Relaxed structures from a DFT study of F on O's site next to P on Si's site in SiO2 (P3221)

They can include metastable forms, forms that only their symmetry keeps from distorting, and reference structures, such as a clean host or a free molecule. Many lattices were held, and may come from another functional. Learned potentials proposed many of the starting structures, and made any amorphous part.

A supercell with the defect (1 F, 95 O, 1 P and 47 Si atoms, charge +1, net moment 1 μB), relaxed in HSE06:
144
Lattice="-12.2981 4.2602 0 -2.4596 -12.7805 0 7.3788 4.2602 10.8321" pbc="T T T"
Si -8.54 -6.254 0.006
Si -13.452 -6.248 0.016
Si -1.192 -2.004 0.005
F -2.318 -5.79 0.527
O -4.64 -10.294 0.612
O -7.081 -6.022 0.645
O -4.675 -1.822 0.595
O -7.089 2.488 0.645
O -12.015 -5.992 0.699
O -12.039 2.492 0.66
O -9.707 -1.808 0.8
O -12.208 -2.648 1.006
O -7.165 -2.475 1.092
O -2.205 -2.521 1.147
O -4.632 1.741 1.147
O -9.559 1.758 1.127
O -2.174 -11.017 1.159
O -9.541 -6.73 1.178
O -4.622 -6.732 1.174
Si -3.643 -10.791 1.771
Si -10.989 -6.504 1.834
Si -6.089 -6.515 1.816
Si -8.56 -2.27 1.847
Si -3.669 -2.272 1.771
Si -10.997 2.017 1.789
Si -6.083 1.987 1.801
O -6.59 -7.905 2.447
O -1.746 -7.847 2.419
P -0.496 -6.945 2.418
O -1.695 0.629 2.448
O -11.496 -7.881 2.485
O -9 -3.668 2.512
O -4.168 -3.641 2.454
O -11.496 0.625 2.452
O -6.606 0.614 2.459
O -3.579 -9.634 2.909
O -0.9 -5.542 2.939
O -3.609 -1.116 2.895
O -10.922 -5.361 2.987
O -6.029 -5.405 2.983
O -8.467 -1.146 2.992
O 1.384 -1.132 2.95
O -6 3.109 2.955
Si -7.519 -8.542 3.604
Si -2.686 -8.54 3.635
Si -5.093 -4.26 3.619
Si -0.064 -4.266 3.633
Si -7.528 0.001 3.629
Si -2.642 -0.028 3.577
Si -9.984 4.257 3.621
Si -9.924 -4.294 3.671
O -1.148 -3.26 4.232
O -8.453 -7.412 4.269
O -3.572 -7.381 4.272
O -10.838 -3.125 4.326
O -6.026 -3.124 4.271
O -8.479 1.131 4.269
O -3.545 1.098 4.282
O 1.367 1.132 4.262
O -1.658 -9.139 4.708
O -1.698 -0.725 4.684
O -9.022 -4.928 4.828
O -4.146 -4.882 4.772
O 0.861 -4.892 4.778
O -6.598 -0.62 4.79
O -9.064 3.63 4.784
O -4.117 3.612 4.752
Si -3.624 -6.248 5.434
Si -1.188 -2.085 5.36
Si -6.069 -1.999 5.429
Si -3.612 2.239 5.417
Si -8.542 2.251 5.429
Si 1.318 2.268 5.402
Si -8.518 -6.325 5.454
Si 1.368 -6.253 5.484
O 0.297 -1.873 5.937
O -2.137 -6.024 6.013
O -4.6 -1.762 6.042
O -2.15 2.496 6.045
O 2.777 2.534 6.023
O -7.07 -6.087 6.106
O -9.493 -1.734 6.127
O -7.082 2.483 6.063
O -4.594 -6.748 6.616
O 0.311 -6.734 6.593
O -7.043 -2.495 6.616
O -2.159 -2.541 6.558
O 2.751 -2.493 6.597
O -4.613 1.768 6.59
O 0.311 1.815 6.572
O -7.091 5.963 6.589
Si -1.16 -6.5 7.212
Si -3.609 -2.27 7.208
Si 1.263 -2.268 7.169
Si -6.073 2.003 7.223
Si -1.15 2.023 7.218
Si 3.75 2.003 7.203
Si -6.052 -6.532 7.272
Si -8.488 -2.258 7.279
O -1.69 -7.884 7.835
O 3.164 0.644 7.83
O -9.028 -3.642 7.893
O -4.139 -3.639 7.862
O 0.765 -3.627 7.87
O -6.579 0.629 7.893
O -1.651 0.634 7.858
O -4.08 4.866 7.939
O 1.233 -1.077 8.257
O -6.002 -5.391 8.41
O -1.117 -5.377 8.364
O 3.869 -5.405 8.441
O -3.513 -1.145 8.36
O -6.014 3.136 8.371
O -1.102 3.141 8.381
O 3.838 3.124 8.357
Si 2.167 0.039 8.94
Si 2.301 -8.521 9.026
Si -0.174 -4.25 9.025
Si -5.063 -4.243 9.037
Si -2.581 -0.008 9.004
Si -5.09 4.265 9.041
Si -0.164 4.294 9.005
Si -7.504 0.015 9.059
O 1.347 -7.382 9.643
O -3.534 1.133 9.646
O 1.252 1.192 9.586
O -1.102 5.437 9.638
O -5.986 -3.09 9.679
O -1.106 -3.114 9.681
O 3.849 -3.101 9.687
O -6.023 5.412 9.664
O 3.038 -0.625 10.122
O 0.756 -4.888 10.177
O -4.128 -4.849 10.203
O -6.574 -0.59 10.228
O -1.673 -0.609 10.191
O -4.216 3.611 10.243
O 5.666 3.641 10.209
O 0.765 3.689 10.178
Si 1.276 -6.272 10.811
Si 3.647 -1.947 10.777
Si -3.665 2.226 10.8
Si 1.241 2.276 10.782
Si -1.16 6.535 10.82
